Relaxed surfaces of HgZn15S16Ga2Cl12Al2 (P-4)

Miller indices refer to the conventional cell with roughly a = 5.4 Å, c = 36.5 Å. A slab's termination, or an adsorbate's site, needn't be the most stable one. Unless it was free, the lattice is the bulk crystal's, which may come from another functional.

A (110) slab (6 Al, 36 Cl, 6 Ga, 3 Hg, 48 S and 45 Zn atoms), relaxed in r2SCAN+rVV10 with the first 48 atoms held:
144
Lattice="7.5978 0 0 0 36.352 0 0 0 23.8232" pbc="T T F"
S 3.804 1.494 10.886
Cl 3.752 21.854 10.869
S 3.759 26.85 10.92
Zn 1.899 2.813 11.008
Zn 5.698 2.834 11.008
S 3.819 6.843 10.997
S 7.578 6.843 11.019
Zn 1.899 8.277 11.008
Ga 5.698 8.254 11.008
Cl 0.03 12.033 10.954
Zn 1.899 13.328 11.008
Cl 3.807 16.845 10.964
Zn 5.698 23.024 11.008
Ga 1.899 28.098 11.008
Zn 5.698 28.075 11.008
S 3.808 32.186 11.027
S 7.588 32.186 10.989
Zn 1.899 33.519 11.008
Zn 5.698 33.539 11.008
S 7.593 1.494 11.13
Cl 3.769 12.033 11.062
Cl 7.589 16.845 11.052
Cl 0.047 21.854 11.147
S 0.04 26.85 11.096
Zn 0 0 12.907
Hg 3.799 0 12.907
S 1.919 4.166 12.898
S 5.679 4.166 12.917
Zn 0 5.487 12.907
Zn 3.799 5.53 12.907
S 1.812 9.502 12.948
S 5.786 9.502 12.867
Zn 3.799 10.675 12.907
Cl 5.837 14.498 12.861
Al 0 15.895 12.907
Cl 1.855 19.507 12.899
Cl 5.743 19.507 12.916
Al 0 20.457 12.907
Cl 1.954 24.319 12.937
Cl 5.644 24.319 12.878
Zn 3.799 25.677 12.907
S 1.889 29.509 12.888
S 5.709 29.509 12.927
Zn 3.799 30.822 12.907
Zn 0 30.865 12.907
S 1.778 34.858 12.902
S 5.82 34.858 12.912
Cl 1.76 14.498 12.954
Cl 5.671 9.431 5.496
Cl 7.531 22.508 6.393
S 3.883 27.198 6.541
Zn 5.327 11.377 6.706
Cl 3.33 12.043 6.741
S 0.006 1.549 6.809
S 3.788 1.326 7.089
S 0.033 6.743 7.095
S 3.74 6.736 7.115
S 0.003 26.849 7.125
S 0.012 32.147 7.109
S 3.803 32.091 7.082
Cl 7.382 12.009 7.246
Zn 5.689 8.072 7.347
Cl 3.896 22.117 7.266
Cl 3.448 17.115 7.441
Zn 2.022 27.893 7.527
Ga 5.66 27.885 7.535
Zn 1.914 2.491 7.582
Zn 5.679 2.463 7.561
Zn 1.93 33.216 7.648
Ga 1.881 7.833 7.694
Zn 1.587 22.357 7.7
Zn 5.684 33.204 7.65
Cl 1.81 20.128 8.786
Hg 0.002 0.192 8.912
Cl 5.445 14.523 8.905
Al 3.891 20.691 8.93
Zn 3.799 0.048 9.017
Cl 5.631 19.58 9.025
Zn 0.021 30.903 9.034
S 1.883 4.164 9.122
S 5.703 4.155 9.083
Zn 3.806 5.513 9.071
Zn 7.576 5.539 9.067
S 2.031 9.537 9.061
S 5.625 9.493 9.143
Zn 0.011 10.669 9.112
Cl 1.926 14.552 9.111
Al 3.795 15.829 9.083
Cl 1.856 24.211 9.113
Zn 0.069 25.608 9.135
S 5.705 29.516 9.123
Zn 3.805 30.92 9.052
S 1.984 34.917 9.136
S 5.617 34.919 9.126
Cl 5.749 24.34 9.172
S 1.921 29.518 9.159
Cl 3.463 17.304 14.441
Cl 7.562 21.871 14.599
S 0.005 1.52 14.692
S 0.015 6.879 14.744
Cl 3.827 12.186 14.701
Zn 5.843 13.066 14.688
Cl 7.59 16.996 14.691
S 7.567 26.892 14.665
S 3.791 32.232 14.742
S 3.809 6.854 14.772
Zn 2.016 22.971 14.762
S 0.003 32.226 14.792
Zn 1.902 2.89 14.904
Zn 5.703 2.883 14.913
Ga 1.94 8.278 14.853
Zn 5.675 8.381 14.911
Cl 3.776 21.43 14.922
S 3.83 26.823 14.889
Zn 1.926 28.124 14.942
Ga 5.672 28.11 14.855
Zn 1.898 33.604 14.893
Zn 5.695 33.592 14.895
S 3.801 1.492 14.978
Al 3.077 19.357 15.342
Cl 0.146 12.424 15.49
Zn 7.317 25.184 16.072
Zn 0.031 30.502 16.25
Zn 3.754 30.539 16.24
Zn 0.021 5.235 16.293
Zn 3.792 5.194 16.316
Zn 3.798 35.997 16.282
Hg 7.595 36.034 16.326
Cl 5.488 15.093 16.544
Al 4.022 16.605 16.514
Cl 1.38 19.499 16.537
Zn 7.588 10.067 16.552
Cl 1.761 24.221 16.601
S 2.056 9.384 16.715
S 5.682 29.437 16.723
S 5.72 4.134 16.832
S 5.522 9.548 16.763
S 1.902 29.454 16.848
S 1.891 4.104 16.852
Cl 4.723 18.734 16.881
Cl 5.629 24.173 16.857
S 2.021 34.757 16.87
S 5.574 34.753 16.868
Cl 2.347 16.18 17.653

A (110) slab (10 Al, 60 Cl, 10 Ga, 5 Hg, 80 S and 75 Zn atoms), relaxed in r2SCAN+rVV10 with the first 96 atoms held:
240
Lattice="7.5978 0 0 0 36.352 0 0 0 31.421" pbc="T T F"
Zn 0 0 12.907
Hg 3.799 0 12.907
S 1.919 4.166 12.898
S 5.679 4.166 12.917
Zn 0 5.487 12.907
Zn 3.799 5.53 12.907
S 1.812 9.502 12.948
S 5.786 9.502 12.867
Zn 3.799 10.675 12.907
Cl 5.837 14.498 12.861
Al 0 15.895 12.907
Cl 1.855 19.507 12.899
Cl 5.743 19.507 12.916
Al 0 20.457 12.907
Cl 1.954 24.319 12.937
Cl 5.644 24.319 12.878
Zn 3.799 25.677 12.907
S 1.889 29.509 12.888
S 5.709 29.509 12.927
Zn 3.799 30.822 12.907
Zn 0 30.865 12.907
S 1.778 34.858 12.902
S 5.82 34.858 12.912
Cl 1.76 14.498 12.954
S 0.005 1.494 14.685
Cl 7.551 21.854 14.668
S 7.557 26.85 14.719
Zn 1.899 2.834 14.807
Zn 5.698 2.813 14.807
S 0.02 6.843 14.796
S 3.779 6.843 14.817
Ga 1.899 8.254 14.807
Zn 5.698 8.277 14.807
Cl 3.829 12.033 14.753
Zn 5.698 13.328 14.807
Cl 0.009 16.845 14.763
Zn 1.899 23.024 14.807
Zn 1.899 28.075 14.807
Ga 5.698 28.098 14.807
S 0.01 32.186 14.826
S 3.789 32.186 14.787
Zn 1.899 33.539 14.807
Zn 5.698 33.519 14.807
S 3.794 1.494 14.929
Cl 7.568 12.033 14.861
Cl 3.79 16.845 14.851
Cl 3.846 21.854 14.946
S 3.839 26.85 14.894
Hg 0 0 16.706
Zn 3.799 0 16.706
S 1.88 4.166 16.716
S 5.718 4.166 16.697
Zn 0 5.53 16.706
Zn 3.799 5.487 16.706
S 1.987 9.502 16.666
S 5.611 9.502 16.747
Zn 0 10.675 16.706
Cl 2.039 14.498 16.659
Al 3.799 15.895 16.706
Cl 1.944 19.507 16.715
Cl 5.654 19.507 16.698
Al 3.799 20.457 16.706
Cl 1.845 24.319 16.676
Cl 5.752 24.319 16.736
Zn 0 25.677 16.706
S 1.91 29.509 16.726
S 5.688 29.509 16.687
Zn 0 30.822 16.706
Zn 3.799 30.865 16.706
S 2.021 34.858 16.711
S 5.577 34.858 16.701
Cl 5.559 14.498 16.753
S 3.804 1.494 18.484
Cl 3.752 21.854 18.467
S 3.759 26.85 18.518
Zn 1.899 2.813 18.606
Zn 5.698 2.834 18.606
S 3.819 6.843 18.595
S 7.578 6.843 18.616
Zn 1.899 8.277 18.606
Ga 5.698 8.254 18.606
Cl 0.03 12.033 18.552
Zn 1.899 13.328 18.606
Cl 3.807 16.845 18.561
Zn 5.698 23.024 18.606
Ga 1.899 28.098 18.606
Zn 5.698 28.075 18.606
S 3.808 32.186 18.625
S 7.588 32.186 18.586
Zn 1.899 33.519 18.606
Zn 5.698 33.539 18.606
S 7.593 1.494 18.728
Cl 3.769 12.033 18.66
Cl 7.589 16.845 18.65
Cl 0.047 21.854 18.745
S 0.04 26.85 18.693
Cl 5.664 9.432 5.538
Cl 0.017 22.639 6.395
S 3.922 27.223 6.537
Zn 5.293 11.394 6.741
S 0.01 1.579 6.769
Cl 3.272 11.971 6.779
S 3.791 1.322 7.058
S 0.028 6.736 7.098
S 3.735 6.724 7.125
S 0.048 26.859 7.105
S 3.822 32.041 7.08
S 0.028 32.108 7.103
Cl 3.967 22.125 7.227
Cl 7.348 12.005 7.283
Cl 3.425 17.031 7.303
Zn 5.681 8.07 7.374
Zn 2.062 27.882 7.545
Zn 1.921 2.484 7.58
Zn 5.678 2.455 7.556
Ga 5.702 27.864 7.553
Zn 1.951 33.159 7.64
Zn 5.698 33.152 7.64
Ga 1.876 7.817 7.718
Zn 1.66 22.32 7.698
Cl 1.879 20.137 8.738
Hg 0.013 0.125 8.792
Cl 5.369 14.518 8.949
Cl 5.692 19.504 8.864
Al 3.983 20.663 8.871
Zn 3.806 0.015 8.963
Zn 7.574 5.494 9.035
Al 3.742 15.875 9.044
Zn 0.037 30.856 9.028
S 1.881 4.133 9.146
S 5.7 4.125 9.103
Zn 3.802 5.472 9.051
S 2.015 9.508 9.101
Zn 7.595 10.665 9.139
Cl 1.871 14.563 9.079
Cl 1.926 24.207 9.119
Cl 5.755 24.414 9.146
Zn 0.131 25.56 9.08
Zn 3.835 30.875 9.06
S 1.995 34.891 9.103
S 5.624 34.896 9.093
S 5.618 9.466 9.19
S 1.943 29.503 9.189
S 5.732 29.484 9.163
S 3.804 1.45 10.84
Cl 3.885 21.797 10.8
Cl 3.684 16.974 10.855
S 3.777 26.844 10.908
Zn 1.89 2.772 11.046
Zn 5.706 2.794 11.042
S 3.81 6.812 10.985
S 7.569 6.808 10.993
Ga 5.686 8.222 11.047
Cl 0.06 11.999 10.977
Zn 1.909 13.354 10.961
Zn 5.745 23.091 10.983
S 0.002 32.169 10.974
S 3.823 32.189 11.013
Zn 1.901 33.544 11.012
Zn 5.722 33.566 11.01
S 7.592 1.422 11.055
Zn 1.891 8.254 11.052
Cl 3.767 12.038 11.067
Cl 7.536 16.913 11.095
S 0.081 26.804 11.064
Zn 5.743 28.039 11.078
Ga 1.912 28.09 11.054
Cl 0.067 21.879 11.162
S 5.781 9.522 20.44
Al 7.516 15.785 20.447
Zn 7.597 0.022 20.518
S 1.918 4.116 20.522
S 5.679 4.113 20.537
Zn 3.801 5.499 20.489
Zn 7.594 5.47 20.502
S 1.791 9.512 20.522
Zn 3.779 10.626 20.514
Cl 5.788 14.418 20.499
Cl 5.757 19.496 20.518
Al 7.518 20.603 20.549
Cl 5.633 24.273 20.491
Zn 3.811 25.733 20.517
S 1.885 29.47 20.5
S 5.701 29.479 20.523
Zn 3.789 30.814 20.477
Zn -0.001 30.857 20.484
S 1.789 34.869 20.512
S 5.806 34.87 20.519
Hg 3.797 0.085 20.561
Cl 1.713 14.487 20.58
Cl 1.855 19.595 20.601
Cl 2.079 24.162 20.567
Cl 3.382 17.253 21.982
Cl 7.49 16.913 22.22
S 0.001 1.508 22.335
S 0.002 6.881 22.322
S 3.799 6.858 22.336
Cl 3.757 12.163 22.298
Cl 7.523 21.948 22.268
S 7.569 26.863 22.27
S 3.79 32.214 22.325
Ga 1.925 8.277 22.426
Zn 5.757 13.066 22.438
S 0.002 32.215 22.373
Zn 5.667 8.385 22.481
Zn 2.062 22.958 22.464
S 3.834 26.807 22.524
Ga 5.678 28.095 22.457
Zn 1.9 33.587 22.48
Zn 5.691 33.574 22.48
Zn 1.892 2.88 22.552
Zn 5.706 2.873 22.56
Zn 1.922 28.099 22.561
S 3.798 1.491 22.659
Cl 3.737 21.361 22.706
Al 2.871 19.303 22.871
Cl 0.106 12.44 23.146
Zn 7.303 25.18 23.705
Zn 0.034 30.497 23.837
Zn 3.757 30.525 23.827
Zn 3.786 5.223 23.908
Zn 0.014 5.26 23.895
Zn 3.796 35.955 23.911
Hg 7.594 35.995 23.941
Zn 7.576 10.067 24.14
Cl 5.389 15.047 24.133
Al 3.861 16.521 24.059
Cl 1.197 19.395 24.109
S 2.041 9.368 24.298
S 5.506 9.55 24.335
Cl 1.749 24.24 24.268
S 5.688 29.431 24.318
S 5.712 4.169 24.447
S 1.902 29.452 24.449
S 1.886 4.141 24.467
Cl 4.495 18.615 24.52
Cl 5.612 24.195 24.518
S 2.016 34.715 24.477
S 5.575 34.711 24.472
Cl 2.152 15.954 25.082
